Relaxed point defects in NdHfSbO6 (P312)

Each is one defect in a periodic cell, named by the atoms that it adds and removes. Nearby atoms may have rearranged, and its site needn't be the most stable one. Unless it was free, the lattice is the bulk crystal's, which may come from another functional.

One Hf vacancy (Hf7Nd8O48Sb8, charge -4), loosely relaxed in r2SCAN:
71
Lattice="0 0 10.0871 5.3777 9.3145 0 -5.3777 9.3145 0" pbc="T T T"
Nd 0.006 0.092 0.095
Nd -2.613 4.61 0.094
Nd 2.605 4.614 0.096
Nd -0.003 9.314 0.086
O -0.831 4.883 1.313
O 4.255 10.802 1.318
O -3.42 12.259 1.32
O 1.663 6.366 1.393
O -3.382 9.351 1.393
O 1.727 12.231 1.397
O -0.723 14.026 1.425
O 1.661 15.649 1.426
O -0.935 16.904 1.429
O -0.9 7.625 1.46
O 1.912 9.377 1.457
O -1.011 10.94 1.457
Sb 0.002 6.092 2.521
Hf -2.651 7.783 2.523
Hf 2.649 7.785 2.523
Sb -2.788 10.929 2.519
Sb 2.79 10.922 2.521
Hf -0.003 12.377 2.52
Sb 0 15.525 2.522
O -1.662 6.357 3.645
O 0.901 7.626 3.586
O -1.914 9.379 3.583
O 1.011 10.94 3.582
O 0.722 14.023 3.616
O -1.661 15.647 3.615
O 0.939 16.899 3.619
O 0.84 4.885 3.724
O 3.384 9.351 3.652
O -4.256 10.799 3.721
O -1.724 12.227 3.653
O 3.42 12.251 3.726
Nd 2.614 4.609 4.949
Nd -0.009 0.088 4.952
Nd -2.611 4.616 4.951
Nd 0 9.317 4.957
O -0.722 4.717 6.478
O 1.661 6.335 6.479
O -0.931 7.599 6.465
O -3.412 9.368 6.48
O 1.955 9.367 6.466
O -1.022 10.981 6.467
O 4.343 10.988 6.482
O -3.62 12.24 6.479
O 1.752 12.243 6.48
O -0.727 14.031 6.467
O 1.657 15.641 6.469
O -0.928 16.904 6.47
Hf -0.001 3.106 7.565
Sb -0.002 6.222 7.563
Hf -2.707 7.753 7.565
Hf 2.705 7.752 7.566
Sb -2.679 10.862 7.566
Sb 2.679 10.861 7.567
Hf 0 12.439 7.566
Sb 0 15.524 7.566
O 0.724 4.718 8.647
O -1.661 6.333 8.65
O 0.931 7.595 8.665
O -1.955 9.367 8.664
O 3.412 9.366 8.652
O -4.343 10.989 8.65
O 1.021 10.978 8.665
O -1.751 12.243 8.651
O 3.62 12.24 8.651
O 0.728 14.03 8.663
O -1.661 15.635 8.663
O 0.929 16.9 8.666

One Hf vacancy (Hf7Nd8O48Sb8, charge -3, atomic moments summing to 0.8 μB), loosely relaxed in r2SCAN:
71
Lattice="0 0 10.0871 5.3777 9.3145 0 -5.3777 9.3145 0" pbc="T T T"
Nd 0.025 0.056 0.064
Nd -2.642 4.612 0.075
Nd 2.619 4.627 0.076
Nd -0.005 9.323 0.07
O -0.821 4.864 1.31
O 4.253 10.812 1.346
O -3.435 12.26 1.327
O 1.662 6.369 1.389
O -0.91 7.622 1.445
O -3.39 9.354 1.39
O 1.733 12.232 1.409
O -0.722 14.026 1.424
O 1.661 15.65 1.424
O -0.931 16.904 1.427
O 1.939 9.389 1.461
O -1.018 10.948 1.454
Sb -0.009 6.116 2.494
Hf -2.665 7.782 2.522
Hf 2.671 7.774 2.522
Sb -2.779 10.922 2.516
Hf -0.007 12.387 2.521
Sb 0.004 15.522 2.521
Sb 2.763 10.926 2.555
O -1.658 6.354 3.633
O 0.906 7.601 3.584
O -1.927 9.382 3.586
O 1.006 10.948 3.599
O 0.72 14.022 3.619
O -1.66 15.643 3.617
O 0.938 16.897 3.62
O 0.832 4.881 3.7
O 3.382 9.35 3.656
O -4.267 10.811 3.71
O -1.732 12.231 3.65
O 3.444 12.255 3.734
Nd -0.013 0.069 4.971
Nd -2.627 4.637 4.968
Nd 2.653 4.609 4.978
Nd -0.011 9.317 4.974
O -0.721 4.716 6.474
O 1.661 6.332 6.473
O -0.93 7.596 6.462
O -3.41 9.368 6.477
O 1.952 9.368 6.467
O -1.02 10.979 6.466
O 4.346 10.983 6.484
O -3.617 12.242 6.477
O 1.756 12.246 6.481
O -0.727 14.029 6.467
O 1.657 15.643 6.469
O -0.93 16.904 6.47
Hf 0 3.105 7.565
Sb 0 6.219 7.563
Hf -2.701 7.753 7.565
Hf 2.7 7.754 7.566
Sb -2.679 10.862 7.565
Sb 2.68 10.863 7.567
Hf 0.001 12.435 7.566
Sb -0.001 15.525 7.566
O 0.727 4.717 8.647
O -1.661 6.327 8.65
O 0.928 7.597 8.665
O -1.951 9.367 8.664
O 3.413 9.367 8.658
O -4.344 10.984 8.652
O 1.023 10.979 8.668
O -1.751 12.242 8.653
O 3.622 12.238 8.657
O 0.726 14.03 8.663
O -1.661 15.638 8.662
O 0.931 16.902 8.665

One Sb vacancy (Hf8Nd8O48Sb7, charge -5), loosely relaxed in r2SCAN:
71
Lattice="0 0 10.0871 5.3777 9.3145 0 -5.3777 9.3145 0" pbc="T T T"
Nd -5.294 9.341 0.087
Nd -0.069 9.38 0.091
Nd -2.7 13.879 0.089
Nd 2.686 13.971 0.129
O 1.576 3.071 1.186
O -3.444 9.144 1.181
O -0.821 11.075 1.184
O -0.784 4.725 1.436
O 1.645 6.341 1.418
O -0.905 7.615 1.448
O 1.986 9.374 1.418
O 4.358 10.95 1.448
O 1.796 12.287 1.436
O -0.755 14.036 1.447
O 1.678 15.59 1.437
O -0.935 16.882 1.421
Hf 0.202 2.986 2.522
Sb -0.043 6.182 2.52
Hf 2.689 7.759 2.518
Hf -2.686 8 2.522
Sb 2.687 10.918 2.52
Hf -0.205 12.3 2.521
Sb 0.046 15.5 2.522
O 0.757 4.718 3.596
O -1.676 6.275 3.605
O 0.944 7.557 3.625
O 3.388 9.374 3.623
O 1.017 10.949 3.595
O 3.584 12.283 3.607
O 0.784 14.039 3.605
O -1.64 15.66 3.622
O 0.913 16.926 3.598
O 0.815 1.747 3.854
O -1.922 9.151 3.852
O -1.58 12.393 3.857
Nd -2.685 4.658 4.914
Nd -0.076 9.333 4.955
Nd -5.32 9.368 4.957
Nd -2.676 13.896 4.957
O -0.724 4.717 6.465
O 1.657 6.338 6.475
O -0.935 7.576 6.475
O -3.433 9.364 6.499
O 1.974 9.371 6.472
O -1.013 10.969 6.499
O 4.344 10.995 6.475
O 1.764 12.247 6.464
O -3.614 12.263 6.499
O -0.716 14.029 6.473
O 1.657 15.638 6.464
O -0.939 16.894 6.472
Hf -0.009 3.112 7.567
Sb 0.007 6.213 7.569
Hf -2.69 7.747 7.564
Hf 2.688 7.763 7.57
Sb -2.688 10.866 7.56
Sb 2.692 10.862 7.566
Hf 0.013 12.425 7.562
Sb -0.007 15.526 7.566
O -1.943 9.365 8.624
O -4.359 10.969 8.625
O -1.76 12.259 8.625
O 0.72 4.715 8.657
O -1.658 6.323 8.666
O 0.934 7.585 8.663
O 3.411 9.371 8.66
O 1.037 10.992 8.654
O 3.621 12.245 8.667
O 0.727 14.029 8.665
O -1.657 15.65 8.663
O 0.937 16.889 8.657

One interstitial O atom (Hf8Nd8O49Sb8, charge -2), loosely relaxed in r2SCAN:
73
Lattice="0 0 10.0871 5.3777 9.3145 0 -5.3777 9.3145 0" pbc="T T T"
Nd -0.034 9.567 0.032
Nd -2.388 13.825 0.024
Nd 0.068 18.503 0.004
O 2.111 9.205 1.19
O 4.373 10.922 1.33
O 1.676 2.969 1.375
O -0.878 4.734 1.401
O 1.676 6.175 1.401
O -3.673 6.417 1.41
O -0.885 7.694 1.432
O -3.414 9.429 1.436
O -0.895 16.787 1.383
O -1.078 11.13 1.517
O 1.702 12.192 1.482
O -0.576 13.938 1.556
Hf -0.092 3.107 2.422
Sb -0.027 6.208 2.442
Hf 2.704 7.655 2.441
Sb 2.696 10.731 2.356
Hf -2.663 7.839 2.546
Sb -2.747 10.957 2.532
Sb 0.07 15.499 2.557
Hf 0.044 12.335 3.03
O 0.979 10.479 3.223
O 3.46 9.28 3.505
O 0.945 1.701 3.592
O 0.552 4.681 3.607
O -1.64 6.407 3.611
O 0.994 7.48 3.591
O 3.554 12.114 3.565
O -1.971 12.417 3.6
O 0.943 14.116 3.644
O -1.629 15.598 3.622
O 0.933 16.969 3.612
O -1.991 9.465 3.654
Nd -2.514 4.639 5.045
Nd 0.077 9.352 5.04
O 0.223 11.953 5.028
Nd 2.476 4.731 5.056
Nd 5.314 9.363 5.056
O -0.905 14.071 6.406
O 1.632 15.586 6.442
O -0.575 4.723 6.518
O 1.64 6.45 6.508
O -0.964 7.545 6.507
O 2.085 9.465 6.464
O -3.586 12.205 6.538
O -0.944 16.929 6.491
O -0.927 1.728 6.558
O -3.543 9.313 6.576
O -1.088 10.619 6.617
O 2.074 12.474 6.672
Hf 0.02 12.321 7.046
Sb -0.06 15.468 7.524
Hf -2.716 7.689 7.573
Hf 2.684 7.832 7.628
Hf 0.083 3.157 7.71
Sb 0.021 6.252 7.669
Sb -2.706 10.78 7.661
Sb 2.787 10.942 7.653
O 1.036 11.023 8.548
O 0.584 13.919 8.538
O -1.653 12.169 8.576
O 0.871 4.78 8.722
O -1.69 6.233 8.686
O 0.891 7.719 8.693
O 3.497 9.408 8.697
O -1.692 15.669 8.68
O 0.92 16.758 8.692
O -1.647 2.948 8.825
O -2.076 9.25 8.802
O -4.322 10.987 8.784
Nd 2.41 13.912 10.067

One interstitial O atom (Hf8Nd8O49Sb8, charge -1, atomic moments summing to 0.8 μB), loosely relaxed in r2SCAN:
73
Lattice="0 0 10.0871 5.3777 9.3145 0 -5.3777 9.3145 0" pbc="T T T"
Nd -0.012 9.529 0.003
Nd -2.416 13.889 0.023
Nd 0.027 18.487 0.002
O 2.082 9.246 1.257
O 4.389 10.962 1.304
O -0.847 4.748 1.381
O 1.688 6.216 1.395
O -3.683 6.385 1.427
O -0.891 7.698 1.41
O -3.425 9.429 1.432
O -3.63 12.302 1.394
O -0.903 16.76 1.392
O -1.023 11.068 1.548
O 1.704 12.177 1.46
O -0.572 13.924 1.55
Hf -0.047 3.132 2.408
Sb -0.015 6.23 2.422
Sb 2.743 10.768 2.38
Hf 2.72 7.678 2.471
Hf -2.673 7.829 2.514
Sb -2.725 10.938 2.534
Sb 0.066 15.481 2.58
Hf 0.06 12.34 2.917
O 1.112 10.627 3.422
O 3.529 9.298 3.489
O 3.608 12.166 3.547
O 0.972 1.719 3.588
O 0.578 4.712 3.592
O -1.623 6.426 3.599
O 0.985 7.517 3.581
O -1.906 12.375 3.633
O -1.633 15.584 3.637
O 0.943 16.941 3.621
O -1.997 9.441 3.657
O 0.931 14.066 3.667
Nd -0.019 0.05 5.05
Nd -2.45 4.699 5.032
Nd 0.025 9.272 5.048
Nd 2.469 4.715 5.068
O 0.036 11.912 5.066
O 2.046 9.436 6.438
O -0.917 14.061 6.433
O -0.956 1.736 6.514
O -0.566 4.726 6.51
O 1.644 6.435 6.507
O -0.959 7.536 6.515
O -3.601 12.189 6.55
O 1.935 12.379 6.477
O 1.649 15.574 6.453
O -0.927 16.931 6.486
O -3.544 9.301 6.595
O -1.124 10.642 6.627
Hf -0.043 12.331 7.183
Sb -0.046 15.469 7.521
Hf -2.709 7.682 7.594
Hf 2.695 7.826 7.608
Sb 2.747 10.935 7.575
Hf 0.056 3.146 7.698
Sb 0.033 6.243 7.677
Sb -2.742 10.771 7.69
O 1.028 11.036 8.535
O 0.593 13.913 8.548
O -1.683 12.158 8.627
O 0.86 4.759 8.722
O -1.674 6.233 8.696
O 0.909 7.705 8.696
O 3.466 9.43 8.668
O 3.641 12.304 8.716
O -1.673 15.687 8.679
O 0.932 16.743 8.706
O -2.077 9.251 8.813
O -4.37 10.975 8.79
Nd 2.435 13.919 10.072

One interstitial Nd atom (Hf8Nd9O48Sb8, charge +2, atomic moments summing to 0.7 μB), loosely relaxed in r2SCAN:
73
Lattice="0 0 10.0871 5.3777 9.3145 0 -5.3777 9.3145 0" pbc="T T T"
O -1.104 10.935 1.278
O 1.835 12.21 1.271
O -0.734 14.121 1.276
O -0.682 4.705 1.391
O 1.656 6.375 1.394
O -0.964 7.567 1.392
O 1.95 9.33 1.436
O -3.456 9.4 1.445
O 4.35 10.948 1.445
O -3.645 12.287 1.437
O 1.706 15.647 1.436
O -0.885 16.926 1.447
Hf 0.001 12.42 1.992
Hf -0.032 3.06 2.511
Sb 0.003 6.216 2.456
Hf -2.717 7.82 2.505
Hf 2.756 7.763 2.512
Sb -2.695 10.902 2.509
Sb 2.668 10.854 2.512
Sb 0.032 15.514 2.509
O 0.911 11.001 3.462
O -1.696 12.345 3.466
O 0.784 13.929 3.462
O -1.899 9.426 3.605
O 3.551 12.281 3.614
O -1.642 15.561 3.608
O 0.541 4.708 3.654
O -1.574 6.508 3.655
O 1.041 7.437 3.657
O 3.384 9.37 3.651
O -4.331 11.023 3.65
O 0.956 16.867 3.652
Nd -2.334 4.869 5.037
Nd 2.34 4.86 5.038
Nd -0.007 8.911 5.041
Nd -5.374 9.318 5.039
Nd -0.001 12.428 5.038
O -0.536 4.699 6.421
O 1.577 6.495 6.424
O -1.04 7.426 6.42
O -3.366 9.373 6.423
O 4.337 11.02 6.425
O -0.951 16.876 6.427
O 1.899 9.419 6.462
O -3.539 12.275 6.47
O 1.647 15.565 6.47
O -0.911 10.993 6.611
O 1.688 12.347 6.614
O -0.782 13.933 6.612
Hf 0.037 3.051 7.568
Sb 0.001 6.208 7.621
Hf -2.748 7.761 7.571
Hf 2.716 7.818 7.565
Sb -2.659 10.851 7.567
Sb 2.694 10.898 7.564
Sb -0.027 15.518 7.567
Hf 0.004 12.425 8.084
O -1.935 9.334 8.637
O 3.452 9.394 8.631
O -4.341 10.936 8.629
O 3.654 12.28 8.642
O -1.702 15.65 8.64
O 0.892 16.927 8.632
O 0.689 4.698 8.684
O -1.652 6.371 8.685
O 0.966 7.559 8.686
O 1.102 10.941 8.805
O -1.836 12.209 8.8
O 0.737 14.123 8.798
Nd -2.578 4.716 10.081
Nd 2.58 4.725 10.081
Nd 0.009 9.195 10.082
Nd 5.373 9.32 10.081

One interstitial Hf atom (Hf9Nd8O48Sb8, charge +4), loosely relaxed in r2SCAN:
73
Lattice="0 0 10.0871 5.3777 9.3145 0 -5.3777 9.3145 0" pbc="T T T"
Nd -2.51 4.643 0.006
Nd 2.53 4.687 0.002
Nd 0.044 9.162 0.001
O -0.612 4.685 1.401
O 1.692 6.405 1.381
O -0.948 7.531 1.372
O -1.068 10.905 1.371
O 1.806 12.22 1.379
O -0.759 14.064 1.37
O -3.447 9.373 1.464
O 1.91 9.415 1.536
O 4.343 10.992 1.479
O 1.709 15.475 1.531
O -0.844 16.914 1.473
O -3.534 12.286 1.555
Hf -0.014 12.396 2.103
Sb 0.05 6.213 2.456
Hf -2.703 7.753 2.462
Hf 2.77 7.792 2.51
Hf 0.013 3.063 2.571
Sb -2.671 10.837 2.582
Sb 2.694 10.897 2.599
Sb 0.014 15.479 2.56
O 1.066 7.454 3.644
O -1.915 9.345 3.614
O 3.58 12.322 3.645
O -1.644 15.594 3.624
O 0.612 4.722 3.66
O -1.514 6.515 3.654
O 3.408 9.399 3.676
O -4.302 10.987 3.692
O 0.939 11.112 3.687
O -1.558 12.216 3.696
O 0.639 13.831 3.692
O 1.003 16.773 3.682
Nd -2.377 4.944 5.035
Nd 2.404 4.866 5.052
Nd -0.057 8.848 5.053
Hf 0.021 12.373 5.051
Nd 0.038 18.549 5.054
O 1.535 6.432 6.448
O -3.333 9.372 6.42
O 4.313 10.943 6.404
O -0.92 11.12 6.411
O 1.584 12.221 6.404
O -0.613 13.833 6.405
O -0.976 16.786 6.407
O -0.619 4.672 6.454
O -1.065 7.386 6.457
O 1.878 9.332 6.464
O -3.57 12.286 6.461
O 1.66 15.608 6.485
Hf -0.007 3.013 7.532
Sb 2.668 10.82 7.494
Sb -2.668 10.875 7.516
Sb 0.003 15.491 7.539
Sb -0.038 6.163 7.647
Hf 2.699 7.737 7.577
Hf -2.741 7.777 7.635
Hf 0.017 12.411 7.997
O 3.408 9.346 8.622
O -1.848 9.404 8.571
O -4.328 10.937 8.617
O 3.553 12.237 8.553
O -1.692 15.486 8.556
O 0.86 16.92 8.636
O 0.62 4.637 8.706
O -1.673 6.37 8.734
O 0.965 7.491 8.711
O 1.075 10.917 8.716
O -1.802 12.223 8.724
O 0.773 14.072 8.733
Nd 5.348 9.352 10.086

One interstitial Sb atom (Hf8Nd8O48Sb9, charge +5), loosely relaxed in r2SCAN:
73
Lattice="0 0 10.0871 5.3777 9.3145 0 -5.3777 9.3145 0" pbc="T T T"
O -0.76 4.749 1.362
O -3.693 6.455 1.354
O 4.327 7.55 1.352
O 4.328 10.937 1.364
O -3.577 12.251 1.366
O -0.63 13.947 1.351
O 1.671 6.235 1.537
O -0.965 7.635 1.465
O 1.932 9.322 1.466
O -3.497 9.406 1.541
O -0.976 10.993 1.47
O 1.827 12.305 1.543
Sb 0 15.527 2.201
Hf -0.005 3.102 2.302
Sb -0.06 6.213 2.524
Sb 2.71 10.816 2.528
Sb -2.656 10.916 2.533
Hf -2.651 7.821 2.581
Hf 2.617 7.766 2.573
Hf 0.029 12.361 2.582
O 0.455 4.661 3.635
O -1.737 6.312 3.623
O 3.462 9.309 3.623
O -4.262 11.238 3.637
O 3.797 12.034 3.642
O -1.736 12.326 3.625
O 0.905 7.534 3.661
O -1.988 9.419 3.665
O 1.08 10.983 3.662
O 0.724 14.194 3.735
O -1.518 15.561 3.734
O 0.787 16.82 3.735
Nd -0.008 0.55 5.04
Nd -2.213 4.383 5.041
Nd 2.207 4.389 5.043
Nd 0.003 9.31 5.042
Sb -0.002 15.525 5.041
O -0.728 14.194 6.348
O 1.514 15.561 6.347
O -0.791 16.82 6.349
O -0.454 4.667 6.442
O -0.908 7.541 6.421
O 1.993 9.421 6.421
O -1.084 10.982 6.418
O 4.258 11.246 6.448
O -3.798 12.041 6.445
O 1.736 6.319 6.459
O -3.476 9.311 6.459
O 1.733 12.323 6.459
Hf -2.625 7.766 7.503
Hf 2.648 7.822 7.509
Hf -0.032 12.357 7.501
Sb 0.057 6.218 7.557
Sb -2.714 10.814 7.551
Sb 2.655 10.917 7.557
Hf 0 3.108 7.781
Sb -0.002 15.523 7.882
O -1.676 6.234 8.54
O 3.501 9.407 8.545
O -1.828 12.298 8.542
O 0.959 7.639 8.619
O -1.941 9.32 8.614
O 0.972 10.991 8.617
O 0.76 4.754 8.718
O 3.691 6.449 8.73
O -4.327 7.543 8.733
O -4.331 10.942 8.717
O 3.575 12.253 8.721
O 0.629 13.943 8.729
Nd 0.003 0.023 10.086
Nd -2.678 4.648 10.085
Nd 2.671 4.642 10.086
Nd -0.007 9.32 10.085

One interstitial Sb atom (Hf8Nd8O48Sb9, charge +4, atomic moments summing to 0.9 μB), loosely relaxed in r2SCAN:
73
Lattice="0 0 10.0871 5.3777 9.3145 0 -5.3777 9.3145 0" pbc="T T T"
Nd -2.51 4.638 0.009
Nd 2.526 4.733 0.003
Nd 0.09 9.142 -0.001
Nd 5.313 9.334 0.003
O -1.072 10.897 1.343
O -0.752 14.059 1.349
O -0.619 4.709 1.404
O 1.679 6.428 1.397
O -0.956 7.548 1.373
O -3.478 9.375 1.448
O 1.806 12.203 1.365
O 1.945 9.403 1.527
O 4.35 11.009 1.469
O -3.549 12.3 1.525
O 1.7 15.495 1.504
O -0.871 16.902 1.472
Hf -0.016 12.385 2.082
Hf -2.718 7.76 2.449
Sb 0.038 6.234 2.471
Sb -2.69 10.839 2.54
Sb 0.008 15.481 2.545
Hf 0.01 3.085 2.563
Hf 2.766 7.789 2.558
Sb 2.71 10.89 2.59
O -1.542 6.518 3.647
O -1.945 9.361 3.601
O 0.906 11.053 3.649
O -1.587 12.262 3.638
O 3.575 12.321 3.64
O 0.713 13.828 3.637
O -1.645 15.566 3.627
O 0.611 4.739 3.659
O 1.034 7.495 3.65
O 3.435 9.403 3.679
O -4.3 11.017 3.681
O 0.99 16.78 3.67
Nd 2.417 4.796 5.048
Nd -2.387 4.934 5.04
Nd -5.303 9.253 5.048
Sb 0.039 12.378 5.046
Nd -0.106 8.887 5.056
O -0.609 4.646 6.443
O 1.563 6.39 6.437
O -1.054 7.364 6.449
O -3.297 9.354 6.426
O 4.314 10.927 6.413
O 1.62 12.291 6.444
O -0.951 16.818 6.414
O 1.857 9.345 6.454
O -0.88 11.07 6.459
O -3.564 12.242 6.467
O -0.674 13.844 6.457
O 1.661 15.604 6.494
Hf -0.001 2.997 7.536
Hf 2.696 7.737 7.532
Sb 2.665 10.812 7.503
Sb -0.019 6.139 7.625
Hf -2.719 7.76 7.647
Sb -2.664 10.854 7.551
Sb 0.008 15.511 7.555
Hf 0.006 12.423 8.014
O 3.381 9.333 8.624
O -1.83 9.382 8.593
O -4.335 10.905 8.622
O 3.568 12.218 8.566
O -1.688 15.526 8.569
O 0.881 16.924 8.648
O 0.635 4.62 8.697
O -1.653 6.341 8.723
O 0.975 7.47 8.691
O 1.076 10.936 8.728
O -1.81 12.223 8.747
O 0.766 14.081 8.752

One interstitial Sb atom (Hf8Nd8O48Sb9, charge +2, atomic moments summing to 0.7 μB), loosely relaxed in r2SCAN:
73
Lattice="0 0 10.0871 5.3777 9.3145 0 -5.3777 9.3145 0" pbc="T T T"
Nd -2.489 4.659 0.003
Nd 2.473 4.75 0.004
Nd 0.072 9.126 0.008
Nd 5.335 9.331 0.002
O -0.778 14.077 1.219
O -1.051 10.898 1.322
O 1.821 12.216 1.272
O 1.699 15.662 1.337
O -0.961 1.725 1.437
O 1.653 6.431 1.426
O -0.935 7.558 1.414
O 2.052 9.362 1.395
O -0.908 16.919 1.41
O -0.624 4.727 1.456
O -3.472 9.414 1.455
O -3.591 12.302 1.5
Hf -0.011 12.446 2.039
Hf -2.718 7.792 2.441
Sb 0.019 15.508 2.42
Sb 0.035 6.244 2.539
Sb -2.662 10.884 2.526
Sb 2.745 10.883 2.467
Hf 0.028 3.109 2.612
Hf 2.755 7.794 2.562
O 1.004 10.951 3.435
O 0.779 13.957 3.354
O -1.599 12.29 3.524
O -1.6 6.463 3.641
O 0.997 7.585 3.646
O -1.951 9.386 3.604
O 3.476 9.413 3.618
O 3.566 12.302 3.611
O -1.625 15.577 3.564
O 0.968 16.822 3.605
O 0.706 4.757 3.689
O -4.282 11.032 3.699
Nd -2.557 4.893 5.008
Nd -5.31 9.242 5.049
Nd 2.63 4.696 5.051
Nd -0.126 9.018 5.076
Sb 0.327 12.156 5.064
O -0.737 4.644 6.443
O 1.583 6.307 6.412
O -0.973 16.782 6.401
O -1.048 7.447 6.458
O -3.36 9.359 6.487
O 1.871 9.356 6.484
O 4.322 10.885 6.466
O -3.57 12.246 6.52
O 1.622 15.606 6.495
O 1.748 12.255 6.644
O -0.713 13.842 6.598
O -0.964 10.986 6.715
Hf -0.019 3.015 7.509
Hf 2.675 7.707 7.505
Sb -0.042 6.14 7.557
Sb 2.686 10.783 7.618
Sb -0.025 15.469 7.582
Hf -2.754 7.756 7.653
Sb -2.694 10.846 7.663
Hf -0.044 12.403 8.077
O 0.94 7.471 8.644
O -1.716 15.561 8.613
O 0.842 16.912 8.641
O 0.604 4.644 8.666
O -1.663 6.327 8.683
O -1.972 9.313 8.745
O 3.391 9.264 8.657
O -4.376 10.948 8.678
O 3.648 12.151 8.685
O 1.066 10.91 8.807
O 0.786 14.071 8.785
O -1.837 12.236 8.887

O in place of one Nd atom (Hf8Nd7O49Sb8, charge +1, atomic moments summing to 1.7 μB), loosely relaxed in r2SCAN:
72
Lattice="0 0 10.0871 5.3777 9.3145 0 -5.3777 9.3145 0" pbc="T T T"
Nd -0.046 9.452 0.044
Nd 2.579 13.873 0.045
Nd -2.592 13.964 0.068
O -0.834 4.758 1.408
O 1.623 6.294 1.427
O -0.908 7.669 1.39
O 1.927 9.375 1.429
O -3.274 9.454 1.36
O 4.209 11.131 1.366
O 1.659 15.614 1.395
O -1.072 16.621 1.383
O -1.006 11.051 1.495
O 1.689 12.218 1.5
O -3.588 12.379 1.504
O -0.655 13.936 1.481
Hf -0.053 3.115 2.432
Hf -2.744 7.845 2.368
Sb -0.05 6.246 2.478
Hf 2.655 7.774 2.47
Sb -2.713 10.903 2.51
Sb 0.035 15.475 2.535
Sb 2.678 10.857 2.564
Hf 0.001 12.402 2.697
O 0.966 1.683 3.566
O 0.554 4.735 3.633
O -1.668 6.482 3.599
O 0.946 7.562 3.625
O 3.452 9.346 3.596
O -1.666 15.612 3.593
O 0.91 16.929 3.552
O -2.028 9.389 3.657
O 1.026 10.892 3.694
O -1.796 12.235 3.701
O 3.6 12.25 3.675
O 0.789 14.05 3.688
Nd 2.506 4.637 4.978
Nd -2.52 4.782 4.972
Nd -0.144 9.226 4.969
Nd -5.333 9.317 4.986
O 1.746 12.372 6.328
O -0.802 13.959 6.335
O 4.362 7.556 6.369
O -0.95 1.653 6.523
O 1.564 6.357 6.455
O -1.003 7.566 6.522
O -3.452 9.383 6.533
O -1.015 10.93 6.472
O -3.601 12.272 6.461
O 1.596 15.745 6.537
O -0.725 4.725 6.55
O 2.105 9.407 6.622
Sb 2.693 11.084 7.389
Sb -0.129 15.446 7.4
Hf 2.61 7.655 7.506
Hf -0.03 12.419 7.482
Hf -2.677 7.809 7.615
Sb -2.675 10.891 7.595
Hf 0.087 3.103 7.699
Sb -0.062 6.202 7.674
O -1.733 15.536 8.541
O 1.128 11.052 8.596
O 3.612 12.253 8.647
O 0.678 14.076 8.573
O 0.75 4.76 8.742
O -1.745 6.331 8.733
O 0.911 7.643 8.67
O -1.921 9.379 8.661
O -4.21 11.148 8.74
O -1.661 12.242 8.675
O 0.659 17.009 8.681
O 4.075 8.95 8.836
O -0.089 18.112 9.266

O in place of one Nd atom (Hf8Nd7O49Sb8, charge +3), loosely relaxed in r2SCAN:
72
Lattice="0 0 10.0871 5.3777 9.3145 0 -5.3777 9.3145 0" pbc="T T T"
Nd 0.036 9.482 0.011
O -4.358 9.05 0.07
O -3.354 9.231 0.97
O -0.836 4.725 1.334
O 4.147 11.072 1.327
O 1.7 6.234 1.374
O -0.88 7.641 1.417
O 1.618 12.168 1.447
O -3.634 12.264 1.401
O 1.666 15.632 1.407
O -0.931 16.791 1.419
O 1.848 9.317 1.495
O -1.11 11.069 1.478
O -0.667 13.999 1.479
Hf -0.103 3.062 2.34
Sb 0.011 6.171 2.395
Hf 2.723 7.702 2.426
Hf -2.639 7.673 2.517
Sb 2.619 10.827 2.524
Sb -2.709 11.043 2.615
Sb 0.02 15.52 2.57
Hf -0.012 12.45 2.674
O 0.932 1.614 3.488
O 0.576 4.648 3.536
O -2.092 9.399 3.455
O -1.637 6.344 3.59
O 0.992 7.416 3.625
O 3.413 9.332 3.578
O 3.597 12.198 3.619
O 0.957 16.948 3.584
O 0.993 10.939 3.678
O -1.809 12.345 3.727
O 0.84 14.057 3.655
O -1.643 15.626 3.665
Nd -2.509 4.596 5.023
Nd 2.414 4.787 5.012
Nd 0.097 9.173 5.021
Nd 5.363 9.332 5.037
O -0.834 13.963 6.259
O -1 10.883 6.382
O -3.642 12.224 6.412
O 1.808 12.286 6.416
O -0.616 4.704 6.497
O 1.613 6.424 6.542
O -0.953 7.543 6.497
O 4.398 7.667 6.518
O -3.448 9.327 6.5
O 1.956 9.398 6.451
O 4.373 10.976 6.522
O 1.545 15.795 6.634
Hf -0.019 12.391 7.393
Sb -0.205 15.403 7.351
Sb -2.661 10.865 7.478
Hf -2.58 7.773 7.578
Sb 2.685 10.907 7.568
Hf 0.05 3.071 7.679
Sb 0.007 6.184 7.69
Hf 2.643 7.846 7.707
O 0.614 14.067 8.543
O -1.894 9.397 8.627
O 1.013 11.129 8.628
O -1.706 12.239 8.555
O 3.605 12.311 8.639
O -1.661 15.634 8.634
O 0.798 4.7 8.721
O -1.717 6.258 8.681
O 0.859 7.628 8.741
O 3.193 9.444 8.749
O -4.204 11.039 8.684
O -4.131 8.065 9.383
Nd 2.519 13.85 10.071
Nd -2.553 13.891 10.076
